Relaxed structures from a DFT study of these cases:
- tetrakis(dimethylamido)hafnium adsorbed on a full inhibitor layer of 3-hexyne (bound by hexyne → C6H9* + ½ H2; 3.3 per nm²) on bare Mo(110)
- the reaction Hf(NMe2)4 → C8H23HfN4* + H* (by C-H scission; Hf(NMe2)4 = tetrakis(dimethylamido)hafnium) at a full inhibitor layer of 3-hexyne (bound by hexyne → C6H9* + ½ H2; 3.3 per nm²) on bare Mo(110)
- the reaction Hf(NMe2)4 → Hf(NMe2)3* + NMe2* (Hf(NMe2)4 = tetrakis(dimethylamido)hafnium) at a full inhibitor layer of 3-hexyne (bound by hexyne → C6H9* + ½ H2; 3.3 per nm²) on bare Mo(110)
- tetrakis(dimethylamido)hafnium adsorbed on a full inhibitor layer of 3-hexyne (bound by hexyne → C6H9* + ½ H2; 3.3 per nm²), less one molecule per cell, on bare Mo(110)
- the reaction Hf(NMe2)4 → C8H23HfN4* + H* (by C-H scission; Hf(NMe2)4 = tetrakis(dimethylamido)hafnium) at a full inhibitor layer of 3-hexyne (bound by hexyne → C6H9* + ½ H2; 3.3 per nm²), less one molecule per cell, on bare Mo(110)

They can include metastable forms and reference structures, such as a clean host or a free molecule. Learned potentials proposed many of the starting structures, and made any amorphous part.

A slab (C38H69HfMo88N4), relaxed in r2SCAN+rVV10 with the first 44 atoms held:
200
Lattice="12.9631 0 0 -6.1003 11.8623 0 0 0 30" pbc="T T F"
Mo 6.482 0 6
Mo 9.15 0.539 6
Mo 11.819 1.078 6
Mo 1.525 1.618 6
Mo 4.194 2.157 6
Mo 6.863 2.696 6
Mo 9.532 3.235 6
Mo -0.762 3.774 6
Mo 1.906 4.314 6
Mo 4.575 4.853 6
Mo 7.244 5.392 6
Mo -3.05 5.931 6
Mo -0.381 6.47 6
Mo 2.288 7.01 6
Mo 4.957 7.549 6
Mo 7.625 8.088 6
Mo -2.669 8.627 6
Mo 0 9.166 6
Mo 2.669 9.706 6
Mo 5.338 10.245 6
Mo -4.957 10.784 6
Mo -2.288 11.323 6
Mo 0 0 8.223
Mo 2.669 0.539 8.223
Mo 5.338 1.078 8.223
Mo 8.007 1.618 8.223
Mo 10.676 2.157 8.223
Mo 0.381 2.696 8.223
Mo 3.05 3.235 8.223
Mo 5.719 3.774 8.223
Mo 8.388 4.314 8.223
Mo -1.906 4.853 8.223
Mo 0.763 5.392 8.223
Mo 3.431 5.931 8.223
Mo 6.1 6.47 8.223
Mo 8.769 7.01 8.223
Mo -1.525 7.549 8.223
Mo 1.144 8.088 8.223
Mo 3.813 8.627 8.223
Mo 6.482 9.166 8.223
Mo -3.813 9.706 8.223
Mo -1.144 10.245 8.223
Mo 1.525 10.784 8.223
Mo 4.194 11.323 8.223
Mo 11.822 1.061 10.409
Mo 6.866 2.702 10.416
Mo 1.898 4.331 10.423
Mo -0.387 6.461 10.447
Mo 7.627 8.062 10.434
Mo -2.705 8.645 10.4
Mo 0.039 9.188 10.433
Mo 6.493 0.011 10.466
Mo 9.142 0.515 10.453
Mo 1.517 1.621 10.484
Mo 4.188 2.165 10.454
Mo 9.53 3.228 10.469
Mo -0.746 3.763 10.465
Mo 4.564 4.856 10.473
Mo 7.237 5.406 10.472
Mo 9.911 5.925 10.477
Mo 2.268 7.01 10.465
Mo 4.95 7.547 10.485
Mo 2.684 9.704 10.469
Mo 5.354 10.249 10.487
Mo -4.958 10.788 10.494
Mo -2.284 11.358 10.452
Mo -1.528 7.691 12.488
Mo -3.851 9.678 12.534
Mo -1.226 10.185 12.549
Mo 10.715 2.145 12.605
Mo 0.381 2.692 12.588
Mo 5.737 3.752 12.617
Mo 8.397 4.247 12.642
Mo 3.462 5.92 12.649
Mo 1.223 8.125 12.646
Mo 6.496 9.105 12.633
Mo 4.224 11.292 12.636
Mo 0.086 0.016 12.736
Mo 2.791 0.503 12.729
Mo 5.404 1.148 12.656
Mo 8.046 1.591 12.665
Mo 3.033 3.199 12.66
Mo 0.654 5.483 12.7
Mo 6.128 6.435 12.657
Mo 8.821 6.967 12.681
Mo 3.793 8.64 12.661
Mo -1.961 4.809 12.774
Mo 1.415 10.783 12.82
C -0.937 6.329 14.036
C 9.105 2.691 14.133
C 4.063 4.352 14.148
C -2.365 6.517 14.096
C -0.268 11.443 14.148
C 5.102 5.314 14.215
C 4.874 9.688 14.208
C 5.741 10.805 14.155
C -1.675 11.682 14.161
C 10.137 3.626 14.33
C 0.379 6.612 14.607
H 0.603 7.725 14.572
C 8.34 1.763 14.917
C 3.505 3.243 14.88
H 8.686 7.166 14.886
C 0.726 10.823 14.981
C 6.737 11.382 15
H 2.582 0.258 15.178
H 4.272 2.557 15.231
H 8.937 0.955 15.344
H 1.494 3.862 15.301
C -3.293 6.767 15.259
H 12.626 0.512 15.387
H 6.724 3.106 15.377
H 6.213 6.742 15.368
H 3.575 8.437 15.367
H 7.969 9.653 15.442
H 1.483 11.504 15.359
C -2.545 11.638 15.4
H -0.511 2.664 15.501
C 5.69 5.786 15.535
C 4.404 9.14 15.544
H -0.425 9.102 15.583
H -2.801 10.592 15.581
H 9.392 5.821 15.726
C 7.255 2.268 15.836
C 2.294 3.293 15.772
C 10.62 3.767 15.774
H 6.475 5.085 15.838
H -2.514 8.693 15.831
H -1.834 4.719 15.922
H 11.092 1.671 16.034
H 1.919 2.282 15.954
C 0.749 6.183 16.012
H 5.208 8.542 15.984
C 0.385 9.728 15.957
C 7.47 10.479 15.963
H 6.521 1.49 16.058
H 1.828 6.104 16.14
H 1.252 9.089 16.148
H 3.135 10.792 16.102
C 11.573 2.644 16.152
H 0.312 5.212 16.247
H 3.817 6.528 16.324
C -2.778 7.745 16.301
H 9.754 3.743 16.449
C 3.953 10.211 16.526
H -4.747 11.02 16.543
C 4.104 0.359 16.701
H 4.205 1.441 16.673
C 4.67 5.937 16.657
H 6.776 10.03 16.685
H 7.673 2.608 16.798
H 2.501 3.752 16.751
H 0.373 6.902 16.751
H -1.883 7.346 16.784
H 4.765 10.903 16.756
H 0.071 10.127 16.93
H -1.02 11.8 16.935
H 4.3 4.96 16.967
H -3.531 7.933 17.07
H -1.055 2.742 17.189
H 8.172 5.509 17.447
H 3.426 0.114 17.524
H 5.107 6.434 17.526
H 3.605 9.766 17.462
H 9.612 1.115 17.632
H 7.418 0.037 17.8
H 5.713 2.83 18.378
H -2.519 5.046 18.436
H 6.746 5.103 18.41
C 7.779 5.455 18.474
C 9.638 1.144 18.731
C 7.486 0.114 18.896
H 7.751 6.488 18.862
H 10.243 2.011 19.02
H 10.169 0.242 19.072
H 4.435 3.849 19.063
H 4.363 2.084 19.239
C 5.043 2.949 19.243
H 6.472 0.218 19.293
N 8.308 1.231 19.296
N 8.567 4.581 19.31
H 1.793 11.02 19.259
C 9.936 5.036 19.414
H -2.968 6.061 19.816
H 10.512 4.389 20.082
Hf 7.813 2.936 20.279
N 5.797 3.039 20.478
C 4.94 3.173 21.633
H 4.321 4.08 21.578
H 4.254 2.318 21.728
H 9.619 0.96 22.045
N 8.73 2.85 22.084
H 8.018 4.806 22.399
H 5.537 3.225 22.546
C 9.553 1.833 22.696
H 10.575 2.197 22.886
C 8.626 4.042 22.901
H 9.611 4.491 23.101
H 9.143 1.506 23.662
H 8.154 3.835 23.873

A slab (C38H69HfMo88N4), relaxed in r2SCAN+rVV10 with the first 44 atoms held:
200
Lattice="12.9631 0 0 -6.1003 11.8623 0 0 0 30" pbc="T T F"
Mo 6.482 0 6
Mo 9.15 0.539 6
Mo 11.819 1.078 6
Mo 1.525 1.618 6
Mo 4.194 2.157 6
Mo 6.863 2.696 6
Mo 9.532 3.235 6
Mo -0.762 3.774 6
Mo 1.906 4.314 6
Mo 4.575 4.853 6
Mo 7.244 5.392 6
Mo -3.05 5.931 6
Mo -0.381 6.47 6
Mo 2.288 7.01 6
Mo 4.957 7.549 6
Mo 7.625 8.088 6
Mo -2.669 8.627 6
Mo 0 9.166 6
Mo 2.669 9.706 6
Mo 5.338 10.245 6
Mo -4.957 10.784 6
Mo -2.288 11.323 6
Mo 0 0 8.223
Mo 2.669 0.539 8.223
Mo 5.338 1.078 8.223
Mo 8.007 1.618 8.223
Mo 10.676 2.157 8.223
Mo 0.381 2.696 8.223
Mo 3.05 3.235 8.223
Mo 5.719 3.774 8.223
Mo 8.388 4.314 8.223
Mo -1.906 4.853 8.223
Mo 0.763 5.392 8.223
Mo 3.431 5.931 8.223
Mo 6.1 6.47 8.223
Mo 8.769 7.01 8.223
Mo -1.525 7.549 8.223
Mo 1.144 8.088 8.223
Mo 3.813 8.627 8.223
Mo 6.482 9.166 8.223
Mo -3.813 9.706 8.223
Mo -1.144 10.245 8.223
Mo 1.525 10.784 8.223
Mo 4.194 11.323 8.223
Mo 11.822 1.062 10.408
Mo 6.866 2.702 10.416
Mo 1.897 4.331 10.423
Mo -0.388 6.461 10.446
Mo 7.628 8.062 10.435
Mo -2.705 8.645 10.399
Mo 0.039 9.188 10.432
Mo 6.494 0.012 10.465
Mo 9.142 0.515 10.452
Mo 1.517 1.62 10.483
Mo 4.187 2.165 10.453
Mo 9.53 3.227 10.469
Mo -0.746 3.763 10.465
Mo 4.564 4.856 10.474
Mo 7.237 5.406 10.472
Mo 9.911 5.924 10.477
Mo 2.267 7.009 10.465
Mo 4.95 7.547 10.484
Mo 2.684 9.703 10.469
Mo 5.354 10.249 10.487
Mo -4.959 10.788 10.493
Mo -2.284 11.358 10.451
Mo -1.528 7.692 12.487
Mo -3.85 9.679 12.534
Mo -1.226 10.186 12.548
Mo 10.714 2.145 12.604
Mo 0.38 2.692 12.588
Mo 5.737 3.753 12.618
Mo 8.397 4.248 12.642
Mo 3.462 5.92 12.649
Mo 1.223 8.125 12.645
Mo 6.496 9.105 12.633
Mo 4.224 11.292 12.635
Mo 0.086 0.017 12.734
Mo 2.79 0.503 12.73
Mo 5.404 1.147 12.656
Mo 8.047 1.59 12.664
Mo 3.033 3.199 12.66
Mo 0.654 5.482 12.698
Mo 6.127 6.434 12.658
Mo 8.821 6.967 12.681
Mo 3.794 8.64 12.661
Mo -1.962 4.809 12.773
Mo 1.416 10.782 12.817
C -0.939 6.327 14.034
C 9.102 2.692 14.133
C 4.063 4.35 14.148
C -2.366 6.52 14.094
C -0.266 11.44 14.149
C 5.101 5.313 14.217
C 4.874 9.69 14.208
C 5.742 10.806 14.153
C -1.67 11.682 14.161
C 10.135 3.627 14.329
C 0.378 6.614 14.604
H 0.597 7.727 14.571
C 8.34 1.763 14.916
C 3.504 3.241 14.88
H 8.685 7.17 14.884
C 0.732 10.822 14.98
C 6.734 11.39 14.997
H 2.587 0.273 15.171
H 4.27 2.555 15.229
H 8.939 0.957 15.345
H 1.493 3.86 15.304
C -3.293 6.773 15.257
H 12.618 0.519 15.383
H 6.713 3.094 15.372
H 6.217 6.733 15.376
H 3.572 8.443 15.367
H 7.973 9.666 15.444
H 1.489 11.504 15.354
C -2.545 11.643 15.397
H -0.515 2.668 15.502
C 5.687 5.781 15.541
C 4.403 9.144 15.545
H -0.422 9.105 15.595
H -2.811 10.6 15.576
H 9.392 5.828 15.728
C 7.254 2.265 15.835
C 2.294 3.29 15.772
C 10.615 3.77 15.773
H 6.465 5.074 15.848
H -2.513 8.701 15.818
H -1.838 4.723 15.919
H 11.088 1.675 16.039
H 1.918 2.278 15.953
C 0.748 6.183 16.009
H 5.207 8.542 15.983
C 0.397 9.727 15.959
C 7.471 10.492 15.963
H 6.529 1.481 16.066
H 1.828 6.104 16.137
H 1.262 9.084 16.139
H 3.141 10.799 16.106
C 11.569 2.649 16.154
H 0.312 5.212 16.243
H 3.818 6.542 16.32
C -2.778 7.756 16.294
H 9.748 3.748 16.447
C 3.957 10.214 16.528
H -4.749 11.037 16.543
C 4.104 0.357 16.7
H 4.246 1.434 16.664
C 4.661 5.94 16.655
H 0.372 6.901 16.749
H 6.777 10.041 16.685
H 7.672 2.616 16.794
H 2.501 3.746 16.753
H -1.882 7.359 16.778
H 4.771 10.903 16.759
H 0.098 10.127 16.936
H 4.278 4.966 16.959
H -1.039 11.765 16.953
H -3.529 7.948 17.063
H -1.059 2.749 17.19
H 3.405 0.144 17.514
H 8.155 5.589 17.485
H 5.098 6.428 17.53
H 3.608 9.768 17.463
H 9.628 1.098 17.648
H 7.418 0.049 17.795
H 5.73 2.9 18.374
H -2.514 5.036 18.387
H 6.753 5.194 18.488
C 7.796 5.515 18.524
C 9.643 1.127 18.747
C 7.474 0.128 18.892
H 7.814 6.535 18.943
H 10.258 1.985 19.042
H 10.157 0.217 19.095
H 4.463 3.917 19.078
H 4.373 2.15 19.22
C 5.061 3.008 19.241
H 6.457 0.25 19.275
N 8.308 1.234 19.297
N 8.588 4.596 19.307
H 1.762 11.03 19.263
C 9.972 5.012 19.38
H -2.893 6.023 19.807
H 10.551 4.332 20.012
Hf 7.828 2.949 20.271
N 5.815 3.067 20.478
C 4.96 3.191 21.635
H 4.35 4.106 21.594
H 4.264 2.342 21.717
H 9.495 0.906 22.074
N 8.745 2.858 22.077
H 8.181 4.865 22.365
H 5.558 3.222 22.547
C 9.497 1.796 22.706
H 10.544 2.088 22.883
C 8.734 4.068 22.875
H 9.751 4.446 23.061
H 9.071 1.522 23.682
H 8.258 3.909 23.853

A slab (C38H69HfMo88N4), relaxed in r2SCAN+rVV10 with the first 44 atoms held:
200
Lattice="12.9631 0 0 -6.1003 11.8623 0 0 0 30" pbc="T T F"
Mo 6.482 0 6
Mo 9.15 0.539 6
Mo 11.819 1.078 6
Mo 1.525 1.618 6
Mo 4.194 2.157 6
Mo 6.863 2.696 6
Mo 9.532 3.235 6
Mo -0.762 3.774 6
Mo 1.906 4.314 6
Mo 4.575 4.853 6
Mo 7.244 5.392 6
Mo -3.05 5.931 6
Mo -0.381 6.47 6
Mo 2.288 7.01 6
Mo 4.957 7.549 6
Mo 7.625 8.088 6
Mo -2.669 8.627 6
Mo 0 9.166 6
Mo 2.669 9.706 6
Mo 5.338 10.245 6
Mo -4.957 10.784 6
Mo -2.288 11.323 6
Mo 0 0 8.223
Mo 2.669 0.539 8.223
Mo 5.338 1.078 8.223
Mo 8.007 1.618 8.223
Mo 10.676 2.157 8.223
Mo 0.381 2.696 8.223
Mo 3.05 3.235 8.223
Mo 5.719 3.774 8.223
Mo 8.388 4.314 8.223
Mo -1.906 4.853 8.223
Mo 0.763 5.392 8.223
Mo 3.431 5.931 8.223
Mo 6.1 6.47 8.223
Mo 8.769 7.01 8.223
Mo -1.525 7.549 8.223
Mo 1.144 8.088 8.223
Mo 3.813 8.627 8.223
Mo 6.482 9.166 8.223
Mo -3.813 9.706 8.223
Mo -1.144 10.245 8.223
Mo 1.525 10.784 8.223
Mo 4.194 11.323 8.223
Mo 11.823 1.057 10.415
Mo 6.866 2.703 10.422
Mo 1.905 4.334 10.416
Mo -0.388 6.458 10.446
Mo 7.623 8.056 10.437
Mo -2.705 8.64 10.405
Mo 0.036 9.191 10.431
Mo 6.494 0.014 10.462
Mo 9.147 0.519 10.46
Mo 1.519 1.622 10.485
Mo 4.192 2.165 10.452
Mo 9.524 3.228 10.463
Mo -0.746 3.762 10.469
Mo 4.567 4.856 10.472
Mo 7.234 5.403 10.48
Mo 9.909 5.921 10.482
Mo 2.266 7.013 10.454
Mo 4.947 7.544 10.481
Mo 2.686 9.706 10.465
Mo 5.351 10.247 10.488
Mo -4.96 10.778 10.495
Mo -2.288 11.353 10.453
Mo -1.531 7.69 12.492
Mo -3.86 9.68 12.534
Mo -1.231 10.186 12.55
Mo 10.703 2.15 12.634
Mo 0.412 2.718 12.574
Mo 5.736 3.758 12.642
Mo 3.455 5.917 12.63
Mo 1.222 8.129 12.641
Mo 6.476 9.1 12.637
Mo 4.209 11.263 12.637
Mo 2.795 0.501 12.722
Mo 5.406 1.145 12.655
Mo 8.053 1.574 12.669
Mo 3.043 3.195 12.652
Mo 8.395 4.231 12.656
Mo 0.64 5.49 12.689
Mo 6.129 6.424 12.668
Mo 8.819 6.965 12.677
Mo 3.787 8.626 12.661
Mo -1.973 4.806 12.783
Mo 1.421 10.763 12.799
Mo -6.018 11.84 12.756
H -0.672 1.585 13.651
C -0.945 6.296 14.045
C 4.031 4.356 14.149
C -2.369 6.532 14.101
C 9.082 2.682 14.153
C 5.044 5.347 14.219
C 4.833 9.671 14.244
C 5.749 10.747 14.165
C -0.248 11.435 14.15
C -1.649 11.691 14.177
C 10.113 3.623 14.343
H 0.502 7.799 14.537
C 0.378 6.671 14.564
C 8.393 1.68 14.917
C 3.464 3.249 14.881
H 8.7 7.192 14.923
C 0.76 10.784 14.944
C 6.747 11.316 15.023
H 2.628 0.289 15.224
H 4.225 2.566 15.249
H 1.419 3.808 15.238
H 1.593 11.428 15.214
H 9.059 0.908 15.307
C -3.274 6.801 15.281
H 6.08 6.867 15.314
H 6.594 2.748 15.408
H 7.9 9.514 15.353
C -2.507 11.65 15.426
H 12.613 0.405 15.497
C 5.445 5.993 15.535
H 3.548 8.483 15.495
C 4.385 9.185 15.617
H -2.774 10.607 15.599
H -0.592 2.584 15.702
C 2.228 3.276 15.741
C 10.579 3.789 15.791
H 9.424 5.87 15.784
H -2.477 8.737 15.761
H -0.413 9.163 15.759
C 7.29 2.05 15.872
H 1.877 2.255 15.924
H -1.818 4.715 15.905
C 0.874 6.249 15.931
C 7.498 10.362 15.923
H 1.967 6.211 15.963
H 4.535 6.403 15.991
C 0.47 9.754 16.001
H 7.128 4.777 16.124
H 5.198 8.603 16.061
H 1.316 9.072 16.119
H 6.728 1.169 16.18
H 10.931 1.68 16.181
H 0.496 5.26 16.185
H 3.149 10.871 16.19
C 11.446 2.639 16.279
C -2.718 7.806 16.275
H 9.693 3.861 16.436
H -4.638 10.841 16.442
C 6.174 5.111 16.534
C 3.985 10.294 16.582
C 4.176 0.342 16.725
H 4.311 1.422 16.703
H 2.385 3.754 16.721
H 0.536 6.947 16.709
H -1.796 7.422 16.721
H 6.838 9.941 16.697
H 4.815 10.986 16.748
H 7.684 2.524 16.784
H 5.586 4.223 16.783
H -0.959 11.751 16.94
H 0.304 10.217 16.983
H -3.434 8.02 17.072
H -1.254 2.782 17.33
H 6.367 5.665 17.458
H 3.683 9.877 17.547
H 3.506 0.098 17.556
H 3.174 5.469 17.904
H 0.335 0.048 18.12
H 1.717 1.31 18.193
H -0.359 4.928 18.232
H 3.846 3.118 18.448
C 0.738 0.975 18.514
H -2.075 5.109 18.604
H 11.127 0.918 18.766
C 2.771 5.567 18.921
H 1.907 6.233 18.876
H -0.944 6.448 18.915
C -1.065 5.356 18.96
N 0.025 1.738 19.33
C 3.501 3.336 19.468
N 2.396 4.282 19.47
H 3.544 6.049 19.536
C 11.659 1.232 19.67
H 3.202 2.38 19.922
H 4.36 3.712 20.042
H 11.073 2.013 20.159
H 11.735 0.373 20.346
Hf 0.717 3.533 20.281
N -0.809 4.84 20.295
H 10.203 5.126 21.043
C -1.715 5.37 21.285
H -1.645 6.464 21.351
N 1.116 3.021 22.192
H 3.118 3.622 22.344
H -1.486 4.959 22.27
H -0.863 2.322 22.386
C 2.346 3.141 22.946
C 0.063 2.394 22.968
H 0.335 1.374 23.278
H 2.723 2.157 23.263
H -0.167 2.968 23.878
H 2.202 3.743 23.854

A slab (C38H69HfMo88N4), relaxed in r2SCAN+rVV10 with the first 44 atoms held:
200
Lattice="12.9631 0 0 -6.1003 11.8623 0 0 0 30" pbc="T T F"
Mo 6.482 0 6
Mo 9.15 0.539 6
Mo 11.819 1.078 6
Mo 1.525 1.618 6
Mo 4.194 2.157 6
Mo 6.863 2.696 6
Mo 9.532 3.235 6
Mo -0.762 3.774 6
Mo 1.906 4.314 6
Mo 4.575 4.853 6
Mo 7.244 5.392 6
Mo -3.05 5.931 6
Mo -0.381 6.47 6
Mo 2.288 7.01 6
Mo 4.957 7.549 6
Mo 7.625 8.088 6
Mo -2.669 8.627 6
Mo 0 9.166 6
Mo 2.669 9.706 6
Mo 5.338 10.245 6
Mo -4.957 10.784 6
Mo -2.288 11.323 6
Mo 0 0 8.223
Mo 2.669 0.539 8.223
Mo 5.338 1.078 8.223
Mo 8.007 1.618 8.223
Mo 10.676 2.157 8.223
Mo 0.381 2.696 8.223
Mo 3.05 3.235 8.223
Mo 5.719 3.774 8.223
Mo 8.388 4.314 8.223
Mo -1.906 4.853 8.223
Mo 0.763 5.392 8.223
Mo 3.431 5.931 8.223
Mo 6.1 6.47 8.223
Mo 8.769 7.01 8.223
Mo -1.525 7.549 8.223
Mo 1.144 8.088 8.223
Mo 3.813 8.627 8.223
Mo 6.482 9.166 8.223
Mo -3.813 9.706 8.223
Mo -1.144 10.245 8.223
Mo 1.525 10.784 8.223
Mo 4.194 11.323 8.223
Mo 11.819 1.056 10.419
Mo 4.187 2.166 10.449
Mo 6.87 2.698 10.416
Mo 1.904 4.337 10.419
Mo -0.387 6.46 10.447
Mo 7.627 8.059 10.432
Mo -2.703 8.644 10.404
Mo 0.039 9.191 10.434
Mo 6.492 0.012 10.465
Mo 9.144 0.514 10.464
Mo 1.517 1.623 10.488
Mo 9.525 3.224 10.462
Mo -0.745 3.762 10.47
Mo 4.567 4.855 10.469
Mo 7.238 5.404 10.467
Mo 9.913 5.924 10.475
Mo 2.266 7.009 10.463
Mo 4.949 7.543 10.48
Mo 2.685 9.703 10.468
Mo 5.351 10.246 10.487
Mo -4.962 10.781 10.494
Mo -2.289 11.354 10.453
Mo -1.527 7.694 12.49
Mo -3.861 9.682 12.534
Mo 5.397 1.147 12.65
Mo 10.688 2.147 12.642
Mo 0.409 2.722 12.576
Mo 5.732 3.759 12.612
Mo 8.395 4.248 12.632
Mo 1.218 8.126 12.648
Mo 6.484 9.1 12.63
Mo -1.23 10.191 12.556
Mo 4.201 11.264 12.648
Mo 2.788 0.507 12.723
Mo 8.04 1.584 12.677
Mo 3.04 3.206 12.658
Mo 0.646 5.482 12.7
Mo 3.469 5.919 12.65
Mo 6.13 6.426 12.653
Mo 8.818 6.964 12.673
Mo 3.784 8.621 12.656
Mo -1.968 4.807 12.773
Mo 1.414 10.773 12.821
Mo -6.028 11.84 12.756
H -0.676 1.584 13.646
C -0.949 6.306 14.039
C 9.05 2.724 14.148
C -2.375 6.53 14.093
C 4.062 4.358 14.158
C 5.116 5.304 14.23
C 4.856 9.637 14.223
C 5.74 10.74 14.167
C -0.266 11.449 14.155
C -1.669 11.698 14.172
C 10.111 3.631 14.332
C 0.366 6.636 14.596
H 0.539 7.758 14.563
C 8.286 1.799 14.934
C 3.484 3.251 14.879
H 8.68 7.165 14.897
C 0.745 10.841 14.982
C 6.724 11.315 15.032
H 2.59 0.301 15.188
H 4.234 2.553 15.24
H 6.506 2.973 15.243
H 1.465 3.873 15.265
C -3.286 6.804 15.266
H 1.502 11.535 15.336
H 8.889 1.016 15.399
H 6.195 6.733 15.411
H 3.587 8.373 15.41
H 7.912 9.54 15.375
C -2.544 11.667 15.41
H 12.575 0.404 15.493
C 5.748 5.736 15.548
H -0.582 2.587 15.644
C 4.405 9.092 15.57
H -2.815 10.625 15.585
H -2.524 8.765 15.695
H -0.417 9.159 15.673
C 7.158 2.298 15.803
C 2.26 3.31 15.752
C 10.59 3.787 15.774
H 6.596 5.073 15.752
H 9.427 5.879 15.79
H 1.883 2.298 15.93
H -1.806 4.712 15.886
C 7.479 10.374 15.941
C 0.775 6.218 15.994
H 5.224 8.515 16.014
C 0.434 9.763 15.987
H 10.953 1.673 16.139
H 1.861 6.168 16.097
H 1.289 9.097 16.129
H 3.133 10.745 16.087
H 6.546 1.47 16.168
C 11.467 2.634 16.239
H 0.37 5.236 16.238
C -2.758 7.847 16.236
H 9.712 3.857 16.433
C 3.946 10.175 16.537
H -4.681 10.873 16.481
H 3.93 6.361 16.555
C 4.105 0.367 16.721
H 4.242 1.446 16.7
H 7.521 2.856 16.681
H 2.451 3.776 16.733
H 0.397 6.927 16.744
H -1.838 7.496 16.709
H 6.814 9.938 16.7
C 4.811 5.749 16.75
H 4.758 10.872 16.76
H 4.473 4.738 16.982
H -3.489 8.075 17.016
H 0.195 10.182 16.976
H -1.038 11.772 16.966
H -1.205 2.772 17.287
H 3.405 0.138 17.531
H 3.591 9.743 17.478
H 0.87 1.112 17.607
H 5.317 6.154 17.631
H 8.875 0.37 17.804
H 9.27 2.085 17.973
H -1.816 5.485 17.97
H 12.383 0.255 18.144
C 0.357 0.702 18.488
C 8.898 1.208 18.506
H -0.353 4.862 18.742
H 7.873 1.412 18.834
H 8.912 4.775 18.884
C -1.371 5.207 18.934
H -5.115 11.755 18.89
H 1.879 2.831 19.132
N 0.11 1.726 19.481
H -1.316 6.12 19.545
N -2.143 4.175 19.592
N 9.753 0.91 19.653
C 9.444 4.568 19.825
C 1.337 2.339 19.951
H 2.616 10.971 19.972
Hf 11.275 2.305 20.182
H 8.889 3.771 20.34
C 3.391 11.65 20.313
H 2.015 1.596 20.397
H 9.376 5.468 20.453
H 1.126 3.095 20.715
H 3.968 11.407 21.196
H 12.405 0.442 22.147
N 11.388 2.285 22.205
H 10.439 4.109 22.622
C 12.029 1.169 22.874
C 10.918 3.279 23.145
H 11.333 0.645 23.544
H -0.078 1.498 23.482
H -1.218 3.692 23.743
H 10.189 2.854 23.851
